Relaxed point defects in RhTaO4 (P2)

Each is one defect in a periodic cell, named by the atoms that it adds and removes. Nearby atoms may have rearranged, and its site needn't be the most stable one. Unless it was free, the lattice is the bulk crystal's, which may come from another functional.

One interstitial Ta atom (O64Rh16Ta17, charge +5), loosely relaxed in r2SCAN:
97
Lattice="-9.1996 -5.6837 0.0038 9.1996 -5.6837 -0.0038 -0.0218 -5.6837 10.116" pbc="T T T"
Rh -0.007 -10.589 0.009
Rh -0.004 -4.905 0.002
Rh -2.332 -2.109 0.024
Rh 2.295 -2.059 0.019
O -3.462 -9.249 0.804
O -3.486 -6.36 0.827
O 1.146 -6.419 0.836
O 5.723 -6.392 0.842
O 1.188 -9.25 0.877
O -8.133 -6.408 0.891
O -3.429 -3.599 0.89
O 1.2 -3.562 0.9
O -1.104 -10.67 1.722
O -5.82 -7.887 1.73
O -5.713 -5.021 1.671
O 3.499 -4.991 1.656
O -1.166 -4.948 1.688
O -1.252 -2.158 1.747
O 3.346 -7.889 1.771
O -1.21 -7.838 1.77
Ta -0.023 -6.341 2.307
Ta 2.302 -9.379 2.421
Ta -2.399 -9.336 2.37
Ta -0.005 -12.232 2.509
Rh -4.617 -6.522 2.532
Rh 4.576 -6.502 2.537
Ta 2.306 -3.623 2.487
Ta -2.397 -3.593 2.631
O 1.061 -10.676 3.336
O -3.48 -7.94 3.32
O 1.054 -4.994 3.319
O -3.481 -10.669 3.38
O 5.731 -7.881 3.372
O -8.011 -7.836 3.355
O 1.116 -7.846 3.393
O -3.516 -5.029 3.428
O -1.108 -12.089 4.171
O -5.825 -9.272 4.21
O 3.402 -9.254 4.164
O -1.276 -9.227 4.153
O -1.035 -6.465 4.184
O 3.482 -6.314 4.209
O -1.234 -3.569 4.177
O -5.716 -6.349 4.254
Rh -2.54 -7.734 5.043
Rh -0.015 -10.704 5.063
Ta -4.575 -10.621 5.051
Ta 4.543 -10.623 5.069
Ta -0.013 -8.019 5.062
Rh -6.909 -7.747 5.067
Rh 2.507 -7.734 5.085
Rh 6.877 -7.746 5.06
Rh -0.015 -4.87 5.062
O -3.516 -12.03 5.878
O 5.793 -9.273 5.918
O 1.004 -6.464 5.943
O -3.514 -6.313 5.919
O 1.077 -12.088 5.958
O -8.001 -9.251 5.953
O -3.432 -9.256 5.963
O 1.243 -9.228 5.976
O -5.71 -10.709 6.704
O 3.454 -10.665 6.748
O -1.148 -7.844 6.735
O -1.217 -13.517 6.776
O -1.088 -10.673 6.792
O -5.761 -7.879 6.757
O 3.448 -7.935 6.809
O -1.083 -4.994 6.807
Ta -6.835 -9.277 7.496
Rh -4.611 -12.204 7.599
Ta -0.022 -12.226 7.622
Rh 4.592 -12.183 7.588
Ta 6.868 -9.299 7.629
Ta -2.33 -9.372 7.703
Ta 2.37 -9.333 7.754
Ta -0.007 -6.34 7.822
O -3.412 -13.57 8.403
O 1.222 -13.525 8.381
O 1.075 -10.668 8.407
O -8.065 -10.63 8.443
O -3.38 -7.887 8.358
O 1.18 -7.836 8.358
O -3.508 -10.707 8.458
O 5.676 -10.676 8.466
O -1.233 -14.929 9.227
O -1.099 -12.092 9.241
O -5.802 -9.282 9.242
O 3.442 -12.076 9.283
O -5.75 -12.045 9.305
O -1.219 -9.25 9.251
O 3.432 -9.248 9.324
O -1.177 -6.419 9.291
Rh 2.3 -13.478 10.104
Rh -2.327 -13.425 10.108
Ta 4.576 -10.783 10.113
Ta -4.625 -10.685 10.115

One interstitial Ta atom (O64Rh16Ta17, charge +4, atomic moments summing to 1 μB), loosely relaxed in r2SCAN:
97
Lattice="-9.1996 -5.6837 0.0038 9.1996 -5.6837 -0.0038 -0.0218 -5.6837 10.116" pbc="T T T"
Rh -0.007 -10.599 0.01
Ta 4.596 -5.098 0
Ta -4.604 -5.004 0.003
Rh -0.004 -4.915 0
Rh -2.322 -2.115 0.018
Rh 2.287 -2.061 0.021
O -3.461 -9.252 0.806
O -3.48 -6.361 0.82
O 1.143 -6.426 0.842
O 5.734 -6.395 0.825
O 1.181 -9.258 0.885
O -8.138 -6.414 0.898
O -3.428 -3.601 0.886
O 1.199 -3.568 0.903
O -1.105 -10.668 1.719
O -5.821 -7.882 1.726
O -5.717 -5.009 1.67
O -1.168 -4.952 1.687
O 3.497 -4.983 1.655
O -1.244 -2.163 1.74
O 3.347 -7.88 1.77
O -1.208 -7.838 1.766
Ta -0.026 -6.344 2.315
Ta 2.302 -9.366 2.43
Ta -2.403 -9.332 2.381
Ta -0.016 -12.216 2.54
Rh -4.62 -6.514 2.525
Rh 4.583 -6.491 2.523
Ta 2.305 -3.613 2.495
Ta -2.387 -3.582 2.625
O 1.07 -10.672 3.339
O -3.485 -7.93 3.302
O 1.056 -4.995 3.319
O -3.482 -10.666 3.38
O 5.722 -7.882 3.358
O -8.007 -7.837 3.363
O 1.116 -7.844 3.394
O -3.511 -5.026 3.424
O -1.134 -12.126 4.145
O -1.29 -9.226 4.143
O -5.812 -9.282 4.199
O 3.401 -9.249 4.17
O -1.029 -6.465 4.18
O 3.495 -6.294 4.19
O -1.233 -3.577 4.174
O -5.716 -6.358 4.254
Rh 6.863 -7.763 5.049
Rh -2.548 -7.711 5.031
Rh -0.01 -10.693 5.064
Ta -4.571 -10.624 5.065
Ta 4.543 -10.627 5.059
Ta -0.021 -8.058 5.062
Rh -6.892 -7.767 5.078
Rh 2.513 -7.715 5.094
Rh -0.015 -4.878 5.062
O -3.514 -12.04 5.878
O 5.782 -9.28 5.926
O 0.999 -6.467 5.944
O -3.528 -6.286 5.946
O 1.11 -12.132 5.987
O -7.999 -9.261 5.957
O -3.433 -9.253 5.958
O 1.259 -9.219 5.982
O -5.718 -10.708 6.707
O 3.452 -10.663 6.747
O -1.152 -7.839 6.733
O -1.222 -13.518 6.77
O -1.095 -10.667 6.788
O -5.751 -7.882 6.771
O 3.453 -7.929 6.826
O -1.084 -4.993 6.806
Ta -6.843 -9.267 7.504
Rh -4.61 -12.197 7.605
Ta -0.01 -12.213 7.588
Rh 4.583 -12.171 7.606
Ta 6.867 -9.293 7.622
Ta -2.331 -9.362 7.693
Ta 2.373 -9.331 7.745
Ta -0.006 -6.344 7.812
O -3.411 -13.566 8.405
O 1.214 -13.531 8.388
O 1.076 -10.666 8.409
O -8.062 -10.635 8.443
O -3.379 -7.88 8.359
O 1.177 -7.836 8.361
O -3.509 -10.694 8.46
O 5.675 -10.666 8.47
O -1.232 -14.936 9.223
O -1.093 -12.098 9.232
O -5.803 -9.284 9.246
O -1.214 -9.257 9.243
O 3.432 -12.08 9.304
O -5.753 -12.045 9.311
O 3.431 -9.251 9.323
O -1.175 -6.424 9.284
Rh 2.29 -13.484 10.111
Rh -2.318 -13.428 10.105

O in place of one Rh atom (O65Rh15Ta16, charge -1, atomic moments summing to 1.8 μB), loosely relaxed in r2SCAN:
96
Lattice="-9.1996 -5.6837 0.0038 9.1996 -5.6837 -0.0038 -0.0218 -5.6837 10.116" pbc="T T T"
Rh 0.034 -10.585 0.011
Rh 2.288 -2.084 0.015
Ta 4.632 -5.04 0.2
O 5.785 -6.344 0.707
O -3.384 -9.23 0.844
O -3.486 -6.304 0.793
O 1.21 -9.199 0.877
O -8.129 -6.418 0.904
O 1.099 -6.378 0.862
O -3.433 -3.547 0.879
O 1.158 -3.541 0.888
O 3.293 -7.883 1.618
O -5.702 -4.965 1.637
O -1.081 -10.625 1.709
O -5.793 -7.856 1.729
O -1.171 -7.755 1.673
O -1.096 -5.016 1.654
O 3.466 -4.932 1.691
O -1.272 -2.129 1.754
Ta -2.195 -3.73 2.429
Ta 2.414 -9.245 2.489
Ta 0.078 -6.542 2.547
Rh -4.603 -6.446 2.512
Ta 2.322 -3.611 2.464
Ta 0.011 -12.109 2.566
Ta -2.285 -9.247 2.564
O 5.001 -6.928 3.218
O 1.092 -10.648 3.311
O -8.009 -7.792 3.335
O -3.373 -7.788 3.289
O 1.006 -4.933 3.291
O -3.487 -10.424 3.373
O 1.181 -7.852 3.381
O -3.521 -4.908 3.38
O 5.831 -7.905 3.5
O -1.152 -9.188 4.146
O -1.119 -6.375 4.117
O -1.257 -3.542 4.135
O -1.128 -12.073 4.163
O -5.828 -9.244 4.18
O 3.397 -9.217 4.218
O -5.723 -6.32 4.236
O 3.15 -6.229 4.379
Ta -4.65 -10.825 4.829
Rh 0.002 -10.595 5.043
Rh -6.903 -7.741 5.049
Rh -2.316 -7.746 5.024
Rh -0.054 -4.908 5.033
Ta 4.607 -10.649 5.065
Rh 6.914 -7.76 5.106
Rh 2.219 -7.749 5.139
O -3.552 -12.058 5.877
O 1.066 -12.087 5.923
O -3.415 -9.295 5.888
O 5.81 -9.271 5.945
O -8.022 -9.247 5.907
O -3.498 -6.342 5.875
O 1.21 -9.305 5.979
O 1.013 -6.399 5.964
O -5.655 -10.651 6.702
O 3.496 -10.66 6.709
O -1.212 -13.543 6.832
O -1.096 -10.666 6.757
O -5.789 -7.878 6.768
O 3.374 -7.867 6.81
O -1.212 -7.81 6.765
O -1.128 -4.97 6.786
Ta -6.866 -9.338 7.436
Ta -2.332 -9.287 7.51
Rh -4.624 -12.156 7.597
Ta -0.017 -12.193 7.562
Rh 4.575 -12.173 7.602
Ta 2.305 -9.294 7.606
Ta -0.031 -6.441 7.613
Ta 6.828 -9.341 7.702
O 1.197 -13.521 8.318
O -3.445 -13.56 8.395
O -3.501 -10.652 8.443
O 1.077 -10.675 8.38
O -8.106 -10.647 8.385
O -3.409 -7.883 8.37
O 1.166 -7.827 8.394
O 5.636 -10.664 8.464
O -1.21 -14.922 9.247
O -1.105 -12.081 9.192
O -5.856 -9.259 9.22
O -1.253 -9.261 9.18
O -1.105 -6.394 9.234
O 3.493 -12.079 9.296
O -5.762 -12.033 9.319
O 3.369 -9.307 9.262
Ta -4.64 -10.643 10.042
Rh -2.323 -13.409 10.094
Rh 2.249 -13.431 10.054
Rh -0.023 -10.597 10.066
Rh -2.317 -7.751 10.078

O in place of one Rh atom (O65Rh15Ta16, charge -3), loosely relaxed in r2SCAN:
96
Lattice="-9.1996 -5.6837 0.0038 9.1996 -5.6837 -0.0038 -0.0218 -5.6837 10.116" pbc="T T T"
Rh 2.337 -7.691 0.009
Ta 4.585 -4.971 0.029
Rh 2.416 -2.142 0.037
O -8.817 -5.816 0.593
O -3.448 -9.221 0.809
O 5.685 -6.38 0.77
O 1.252 -9.074 0.938
O 1.1 -6.365 0.889
O -3.481 -6.311 0.855
O -3.38 -3.603 0.874
O 1.218 -3.567 0.899
O -7.608 -6.425 1.115
O 3.452 -4.979 1.64
O -1.197 -2.189 1.642
O 3.409 -7.872 1.712
O -1.23 -7.785 1.716
O -1.074 -4.967 1.73
O -5.634 -4.921 1.666
O -5.711 -7.931 1.776
O -1.403 -10.743 1.919
Ta -0.078 -12.112 2.366
Ta 2.25 -9.327 2.444
Ta -2.328 -9.276 2.532
Ta 0.01 -6.497 2.521
Rh 4.571 -6.475 2.514
Ta 2.255 -3.56 2.536
Rh -4.599 -6.466 2.561
Ta -2.3 -3.613 2.591
O 1.025 -10.639 3.286
O 5.799 -7.854 3.281
O -8.055 -7.829 3.316
O 1.103 -4.992 3.337
O -3.62 -10.583 3.395
O -3.459 -7.855 3.382
O 1.21 -7.81 3.363
O -3.505 -4.956 3.398
O -1.092 -12.081 4.115
O -1.249 -9.211 4.143
O -1.085 -6.384 4.149
O -5.848 -9.256 4.223
O 3.405 -9.218 4.197
O -5.752 -6.301 4.246
O 3.464 -6.329 4.24
O -1.193 -3.559 4.155
Rh -0.052 -10.598 5.017
Rh -2.311 -7.722 5.04
Rh 6.892 -7.738 5.013
Ta -4.631 -10.636 5.085
Ta 4.573 -10.587 5.074
Rh -6.935 -7.724 5.055
Rh 2.278 -7.73 5.08
Rh 0.018 -4.925 5.065
O -3.486 -12.018 5.845
O -3.486 -6.311 5.837
O 1.042 -12.065 5.932
O -3.404 -9.251 5.894
O 1.164 -9.241 5.931
O 5.784 -9.231 5.89
O -7.989 -9.219 5.96
O 1.056 -6.407 5.967
O -1.247 -13.501 6.746
O -1.135 -10.662 6.745
O -5.698 -10.622 6.746
O 3.447 -10.642 6.698
O -5.832 -7.868 6.744
O 3.397 -7.865 6.791
O -1.185 -7.834 6.752
O -1.092 -4.955 6.759
Rh 4.559 -12.157 7.528
Ta 2.242 -9.254 7.522
Rh -4.594 -12.164 7.577
Ta -0.053 -12.171 7.556
Ta -6.965 -9.291 7.615
Ta -2.285 -9.234 7.58
Ta 6.921 -9.35 7.687
Ta -0.03 -6.402 7.721
O -8.057 -10.659 8.299
O -3.491 -7.898 8.327
O -3.43 -13.566 8.369
O 1.181 -13.449 8.387
O 5.657 -10.672 8.439
O -3.496 -10.648 8.448
O 1.036 -10.639 8.362
O 1.209 -7.816 8.442
O -1.27 -6.526 9.057
O -1.252 -14.815 9.186
O -1.125 -12.048 9.204
O 3.477 -11.998 9.23
O -1.232 -9.262 9.193
O 3.382 -9.328 9.18
O -5.678 -12.064 9.313
O -5.793 -9.233 9.272
Rh -2.384 -7.794 10.039
Rh -2.353 -13.388 10.081
Ta -4.6 -10.641 10.1
Rh -0.022 -10.592 10.106

O in place of one Rh atom (O65Rh15Ta16, charge -5), loosely relaxed in r2SCAN:
96
Lattice="-9.1996 -5.6837 0.0038 9.1996 -5.6837 -0.0038 -0.0218 -5.6837 10.116" pbc="T T T"
Rh 0.024 -10.611 0.024
Rh 0 -4.885 0.035
Rh 2.268 -2.096 0.009
Ta 4.547 -5.057 0.345
O -3.324 -9.229 0.755
O 0.925 -6.558 0.819
O -3.491 -6.373 0.797
O 5.744 -6.359 0.784
O -3.408 -3.595 0.843
O 1.234 -9.272 0.893
O -8.102 -6.406 0.904
O 1.116 -3.433 0.989
O 2.85 -5.209 1.214
O 3.37 -7.937 1.607
O -1.09 -10.715 1.743
O -5.805 -7.953 1.672
O -1.302 -7.902 1.729
O -5.669 -5.007 1.675
O -1.218 -2.126 1.724
O -1.112 -5.009 1.751
Ta 2.373 -9.2 2.497
Rh -4.604 -6.552 2.528
Ta -0.105 -6.558 2.462
O 4.593 -4.464 2.52
Ta 2.503 -3.846 2.476
Ta 0.096 -12.241 2.591
Ta -2.512 -9.531 2.576
Ta -2.383 -3.516 2.557
O 1.105 -10.695 3.303
O -7.907 -7.903 3.327
O 1.207 -7.81 3.33
O 1.082 -5.03 3.31
O -3.405 -7.955 3.385
O 5.819 -7.937 3.443
O -3.539 -5.008 3.383
O -2.865 -10.892 3.838
O -1.127 -9.119 4.063
O -0.936 -12.239 4.233
O 3.399 -9.277 4.211
O -1.108 -6.405 4.152
O -1.244 -3.588 4.161
O -5.881 -9.229 4.302
O -5.717 -6.374 4.26
O 3.444 -6.359 4.266
Ta -4.56 -10.743 4.712
Rh -0.008 -10.569 5.018
Rh -2.278 -7.779 5.043
Rh -0.032 -4.928 5.028
Ta 4.621 -10.69 5.071
Rh 6.911 -7.785 5.12
Rh -6.923 -7.75 5.102
Rh 2.286 -7.745 5.079
O -3.546 -12.031 5.91
O -3.419 -9.274 5.929
O -8.046 -9.249 5.939
O -3.463 -6.352 5.863
O 1.073 -12.035 5.961
O 5.781 -9.291 5.957
O 1.207 -9.241 5.963
O 1.075 -6.396 5.952
O -5.651 -10.646 6.643
O 3.476 -10.654 6.717
O -1.093 -10.633 6.755
O -5.781 -7.862 6.805
O 3.371 -7.864 6.794
O -1.187 -7.808 6.792
O -1.135 -4.952 6.785
O -1.229 -13.511 6.872
Ta -6.836 -9.341 7.443
Ta -0.017 -12.17 7.584
Rh -4.626 -12.148 7.57
Rh 4.595 -12.148 7.602
Ta -2.338 -9.294 7.556
Ta 2.306 -9.294 7.615
Ta -0.017 -6.429 7.585
Ta 6.804 -9.342 7.728
O 1.197 -13.51 8.297
O -3.451 -13.547 8.37
O -8.096 -10.636 8.388
O 1.062 -10.633 8.414
O -3.403 -7.864 8.377
O 1.155 -7.807 8.378
O -3.504 -10.656 8.454
O 5.622 -10.649 8.528
O -1.183 -14.931 9.233
O -1.104 -12.035 9.207
O -5.81 -9.29 9.212
O 3.39 -9.274 9.242
O -1.238 -9.24 9.207
O -1.108 -6.396 9.217
O -5.767 -12.036 9.311
O 3.514 -12.031 9.261
Rh 2.257 -13.47 10.046
Rh -2.306 -13.432 10.07
Ta -4.652 -10.69 10.099
Rh -2.318 -7.744 10.091

O in place of one Rh atom (O65Rh15Ta16, charge -2, atomic moments summing to 0.9 μB), loosely relaxed in r2SCAN:
96
Lattice="-9.1996 -5.6837 0.0038 9.1996 -5.6837 -0.0038 -0.0218 -5.6837 10.116" pbc="T T T"
Rh 0.018 -10.599 0.011
Rh 2.286 -2.081 0.017
Ta 4.614 -5.086 0.183
O 5.803 -6.335 0.728
O -3.388 -9.235 0.839
O -3.485 -6.31 0.794
O 1.21 -9.244 0.895
O -8.136 -6.423 0.913
O 1.096 -6.387 0.872
O -3.433 -3.556 0.88
O 1.157 -3.541 0.889
O 3.329 -7.867 1.628
O -5.698 -4.967 1.633
O -1.086 -10.63 1.714
O -5.792 -7.852 1.731
O -1.176 -7.756 1.676
O -1.098 -5.016 1.656
O 3.465 -4.931 1.691
O -1.269 -2.131 1.758
Ta -2.195 -3.723 2.426
Ta -2.299 -9.246 2.549
Ta 2.41 -9.221 2.453
Ta 0.081 -6.539 2.54
Rh -4.6 -6.442 2.515
Ta 2.326 -3.611 2.462
Ta 0.019 -12.095 2.578
O 5.016 -6.913 3.228
O 1.1 -10.654 3.327
O -8.012 -7.799 3.336
O -3.375 -7.787 3.292
O 1.007 -4.933 3.294
O -3.501 -10.415 3.373
O 1.182 -7.849 3.378
O -3.519 -4.903 3.38
O 5.828 -7.907 3.505
O -1.157 -9.201 4.133
O -1.113 -6.379 4.118
O -1.257 -3.547 4.138
O -1.135 -12.082 4.165
O -5.828 -9.243 4.178
O 3.395 -9.227 4.208
O -5.726 -6.324 4.237
O 3.155 -6.225 4.378
Ta -4.648 -10.824 4.837
Rh -0.004 -10.601 5.044
Rh -2.308 -7.75 5.019
Rh -0.052 -4.909 5.036
Ta 4.597 -10.649 5.066
Rh 2.221 -7.754 5.135
Rh 6.913 -7.768 5.108
Rh -6.905 -7.745 5.051
O -3.48 -6.342 5.844
O -3.55 -12.061 5.88
O 1.067 -12.09 5.929
O -8.018 -9.251 5.913
O -3.414 -9.297 5.888
O 5.806 -9.273 5.95
O 1.205 -9.307 5.984
O 1.016 -6.402 5.965
O -5.658 -10.643 6.705
O 3.494 -10.649 6.709
O -1.211 -13.538 6.831
O -1.104 -10.666 6.758
O -5.786 -7.87 6.765
O 3.372 -7.864 6.805
O -1.21 -7.81 6.764
O -1.128 -4.967 6.788
Ta -6.864 -9.32 7.452
Ta -2.336 -9.28 7.519
Rh -4.627 -12.153 7.597
Ta -0.014 -12.184 7.566
Rh 4.592 -12.16 7.574
Ta 2.306 -9.292 7.607
Ta -0.029 -6.436 7.613
Ta 6.829 -9.333 7.703
O 1.191 -13.517 8.312
O -3.448 -13.557 8.394
O -3.502 -10.655 8.443
O 1.071 -10.667 8.38
O -8.105 -10.645 8.387
O -3.415 -7.883 8.37
O 1.167 -7.821 8.397
O 5.647 -10.661 8.459
O -1.21 -14.924 9.245
O -1.105 -12.084 9.195
O -5.84 -9.265 9.218
O -1.252 -9.274 9.175
O -1.112 -6.409 9.226
O -5.765 -12.033 9.317
O 3.478 -12.024 9.272
O 3.368 -9.283 9.259
Ta -4.642 -10.644 10.047
Rh -2.325 -13.415 10.096
Rh 2.248 -13.447 10.06
Rh -0.022 -10.601 10.069
Rh -2.317 -7.758 10.078

O in place of one Ta atom (O65Rh16Ta15, charge -1), loosely relaxed in r2SCAN:
96
Lattice="-9.1996 -5.6837 0.0038 9.1996 -5.6837 -0.0038 -0.0218 -5.6837 10.116" pbc="T T T"
Rh 0.079 -10.515 0.001
Rh 2.297 -2.052 -0.001
Rh -2.29 -2.039 0.002
Ta -4.668 -4.957 0.055
O 1.016 -9.062 0.73
O -3.482 -6.342 0.793
O 5.707 -6.34 0.815
O -3.426 -3.536 0.833
O -3.423 -9.266 0.866
O 1.057 -6.387 0.881
O -8.095 -6.338 0.852
O 1.205 -3.559 0.878
O 3.343 -7.869 1.641
O -5.677 -5.108 1.614
O -1.071 -10.615 1.7
O -5.798 -7.912 1.714
O -1.228 -7.843 1.73
O -1.076 -4.984 1.698
O 3.496 -5.005 1.666
O -1.197 -2.125 1.718
O 2.947 -8.882 2.327
Rh -4.607 -6.514 2.515
Rh 4.593 -6.539 2.519
Ta -2.213 -3.614 2.485
Ta 2.272 -3.641 2.484
Ta 0.111 -12.034 2.602
Ta -2.291 -9.325 2.57
Ta 0.064 -6.599 2.596
O -3.425 -7.916 3.335
O 5.783 -7.917 3.314
O -7.983 -7.839 3.329
O -3.503 -4.978 3.338
O 1.054 -4.952 3.319
O -3.537 -10.712 3.379
O 1.065 -10.699 3.432
O 1.206 -7.707 3.479
O -1.117 -12.085 4.141
O -1.226 -3.552 4.137
O -5.811 -9.28 4.194
O -1.266 -9.251 4.192
O -5.719 -6.374 4.22
O -1.169 -6.372 4.154
O 3.486 -6.369 4.255
O 3.477 -9.179 4.582
Ta 4.558 -10.583 4.93
Rh 6.878 -7.757 5.018
Rh -0.051 -4.92 5.037
Ta -4.604 -10.664 5.073
Rh -0.047 -10.618 5.08
Rh -6.892 -7.751 5.061
Rh 2.294 -7.757 5.114
Rh -2.375 -7.721 5.069
O 1.067 -12.1 5.947
O -3.48 -12.036 5.864
O -8.021 -9.255 5.917
O -3.427 -9.268 5.933
O 5.853 -9.308 5.92
O -3.538 -6.328 5.939
O 1.153 -9.244 5.966
O 1.032 -6.377 5.952
O -5.724 -10.687 6.717
O 3.509 -10.72 6.749
O -1.222 -13.514 6.777
O -1.149 -10.645 6.817
O -5.803 -7.894 6.8
O 3.402 -7.886 6.847
O -1.264 -7.813 6.795
O -1.087 -4.986 6.793
Ta 2.323 -9.352 7.472
Ta -6.94 -9.316 7.492
Rh -4.602 -12.188 7.592
Rh 4.571 -12.188 7.617
Ta -0.045 -12.125 7.566
Ta 6.885 -9.317 7.592
Ta -0.02 -6.545 7.585
Ta -2.372 -9.314 7.684
O 1.156 -13.528 8.347
O -3.419 -13.584 8.392
O -8.126 -10.66 8.383
O -3.518 -10.684 8.438
O 1.089 -10.668 8.382
O -3.443 -7.881 8.413
O 1.194 -7.844 8.38
O 5.681 -10.671 8.466
O -1.236 -14.948 9.227
O -1.104 -12.107 9.22
O -5.887 -9.278 9.243
O -1.224 -9.226 9.229
O 3.457 -12.082 9.349
O -5.727 -12.038 9.268
O 3.348 -9.277 9.277
O -1.066 -6.348 9.266
Rh 2.19 -13.46 10.074
Rh -2.329 -13.44 10.11
Rh -0.022 -10.606 10.102
Ta 4.562 -10.628 10.104

O in place of one Ta atom (O65Rh16Ta15, charge -3), loosely relaxed in r2SCAN:
96
Lattice="-9.1996 -5.6837 0.0038 9.1996 -5.6837 -0.0038 -0.0218 -5.6837 10.116" pbc="T T T"
Rh 2.281 -7.72 0.023
O -4.544 -5.649 0.006
Rh 0.009 -4.894 0.004
Rh 2.36 -2.037 0.027
O -3.679 -6.428 0.823
O 5.732 -6.332 0.801
O -3.411 -9.257 0.857
O 1.127 -9.175 0.902
O -8.1 -6.377 0.892
O 1.069 -6.357 0.928
O -3.304 -3.5 0.87
O 1.233 -3.534 0.884
O -1.127 -10.638 1.711
O 3.44 -7.868 1.715
O -1.259 -7.795 1.722
O -1.058 -4.989 1.729
O 3.5 -4.975 1.662
O -1.193 -2.115 1.709
O -5.812 -7.901 1.768
O -5.848 -5.077 1.979
Ta 2.355 -9.327 2.394
Ta -2.359 -3.626 2.446
Ta 0.007 -12.125 2.52
Rh 4.612 -6.489 2.534
Ta 2.272 -3.636 2.523
Ta -2.326 -9.295 2.589
Rh -4.674 -6.494 2.576
Ta -0.001 -6.524 2.56
O 1.042 -10.632 3.33
O -3.433 -7.884 3.317
O 5.81 -7.891 3.346
O -8.019 -7.822 3.323
O 1.081 -4.963 3.349
O -3.514 -10.651 3.403
O 1.219 -7.79 3.362
O -3.51 -4.992 3.38
O -1.222 -3.546 4.143
O -1.087 -12.076 4.158
O -5.808 -9.264 4.198
O -1.214 -9.224 4.157
O 3.366 -9.227 4.229
O -1.114 -6.369 4.157
O 3.49 -6.32 4.241
O -5.755 -6.353 4.307
Ta 4.573 -10.626 4.987
Rh 6.913 -7.761 5.029
Rh -2.331 -7.727 5.034
Ta -4.594 -10.628 5.121
Rh -0.01 -10.582 5.055
Rh -6.936 -7.763 5.083
Rh 2.309 -7.727 5.076
Rh -0.012 -4.87 5.055
O -3.476 -12.04 5.811
O 5.786 -9.265 5.913
O -3.387 -9.228 5.878
O -3.515 -6.321 5.867
O 1.065 -12.076 5.954
O -8.002 -9.229 5.974
O 1.192 -9.223 5.955
O 1.089 -6.37 5.954
O -5.711 -10.677 6.735
O 3.493 -10.649 6.708
O -1.24 -7.788 6.747
O -1.204 -13.504 6.793
O -1.063 -10.632 6.78
O -5.833 -7.892 6.764
O 3.408 -7.885 6.796
O -1.104 -4.964 6.763
Rh -4.557 -12.178 7.55
Ta 2.304 -9.295 7.523
Rh 4.565 -12.174 7.572
Ta -0.025 -12.125 7.592
Ta 6.904 -9.316 7.584
Ta -0.02 -6.524 7.555
Ta -6.861 -9.315 7.668
Ta -2.375 -9.325 7.711
O -3.377 -10.755 8.123
O -3.411 -13.584 8.352
O 1.171 -13.481 8.401
O -8.165 -10.671 8.386
O 5.681 -10.661 8.444
O 1.106 -10.637 8.402
O -3.461 -7.869 8.394
O 1.24 -7.792 8.392
O -1.25 -14.907 9.223
O -1.12 -12.061 9.226
O -5.918 -9.171 9.241
O -1.15 -9.177 9.207
O -1.093 -6.36 9.185
O -5.565 -12.081 9.289
O 3.442 -12.012 9.304
O 3.395 -9.251 9.254
Rh -0.03 -16.263 10.108
Rh -2.37 -13.414 10.085
Ta 4.578 -10.665 10.11
Rh -2.303 -7.723 10.086

O in place of one Ta atom (O65Rh16Ta15, charge -5), loosely relaxed in r2SCAN:
96
Lattice="-9.1996 -5.6837 0.0038 9.1996 -5.6837 -0.0038 -0.0218 -5.6837 10.116" pbc="T T T"
Rh 0.005 -10.593 0.008
Rh 2.329 -7.662 0.012
Rh 2.316 -2.057 0.004
Ta -4.647 -4.962 0.081
Ta 4.67 -4.893 0.117
O 1.23 -9.232 0.849
O -3.487 -6.388 0.776
O 5.783 -6.32 0.831
O -3.445 -3.55 0.84
O -3.321 -9.227 0.891
O -8.101 -6.39 0.905
O 1.269 -6.272 0.877
O 1.234 -3.553 0.86
O -0.996 -8.059 1.237
O -1.076 -4.775 1.551
O -5.827 -7.925 1.718
O 3.488 -7.848 1.719
O -5.728 -4.975 1.674
O 3.568 -4.947 1.722
O -1.205 -2.073 1.728
O -1.048 -10.597 1.784
Ta -0.004 -12.091 2.535
Ta 2.197 -9.111 2.479
Rh -4.652 -6.519 2.504
Ta -2.18 -3.696 2.478
Ta 2.16 -3.749 2.535
Ta -2.001 -8.831 2.592
Rh 4.688 -6.467 2.561
O -1.168 -6.929 2.967
O 5.828 -7.902 3.332
O -7.999 -7.812 3.326
O -3.53 -4.97 3.333
O 1.135 -10.661 3.355
O -3.372 -10.591 3.379
O -3.54 -7.926 3.413
O 1.253 -7.876 3.447
O 1.077 -4.873 3.454
O -1.082 -12.094 4.181
O -5.79 -9.263 4.197
O 3.393 -9.26 4.205
O -5.762 -6.368 4.229
O -1.232 -3.567 4.16
O -1.151 -9.209 4.28
O 3.51 -6.367 4.256
O -1.434 -6.285 4.289
Ta 4.581 -10.65 4.94
Ta -4.512 -10.627 4.891
Rh 6.889 -7.754 5.039
Rh -0.062 -4.986 5.037
Rh 0.012 -10.617 5.078
Rh -6.91 -7.786 5.057
Rh -2.393 -7.77 5.148
Rh 2.326 -7.768 5.098
O 1.092 -12.122 5.938
O -3.489 -12.009 5.868
O -8.023 -9.287 5.946
O 5.776 -9.294 5.861
O 1.047 -6.448 5.944
O -3.575 -6.347 5.897
O -3.44 -9.328 5.99
O 1.221 -9.266 5.97
O -5.706 -10.641 6.672
O 3.517 -10.639 6.695
O -1.203 -13.503 6.798
O -1.078 -10.638 6.805
O -5.796 -7.869 6.789
O 3.429 -7.857 6.822
O -1.251 -7.815 6.83
O -1.174 -5.008 6.778
Ta -6.857 -9.327 7.503
Ta 2.342 -9.276 7.549
Ta 0.031 -12.153 7.603
Rh -4.623 -12.13 7.561
Rh 4.573 -12.147 7.613
Ta 6.84 -9.268 7.586
Ta -0.027 -6.457 7.579
Ta -2.334 -9.328 7.69
O -3.503 -13.557 8.282
O 1.23 -13.492 8.38
O 1.167 -10.678 8.364
O -8.14 -10.646 8.374
O -3.44 -7.877 8.401
O 1.183 -7.819 8.361
O -3.508 -10.674 8.485
O 5.669 -10.639 8.475
O -1.227 -14.976 9.142
O -1.086 -12.114 9.177
O -5.808 -9.323 9.207
O -1.219 -9.253 9.229
O -1.095 -6.41 9.239
O -5.743 -12.009 9.282
O 3.529 -11.966 9.347
O 3.412 -9.253 9.273
Rh -2.332 -13.479 9.979
Rh 0.072 -10.667 10.113
Rh -2.323 -7.749 10.111
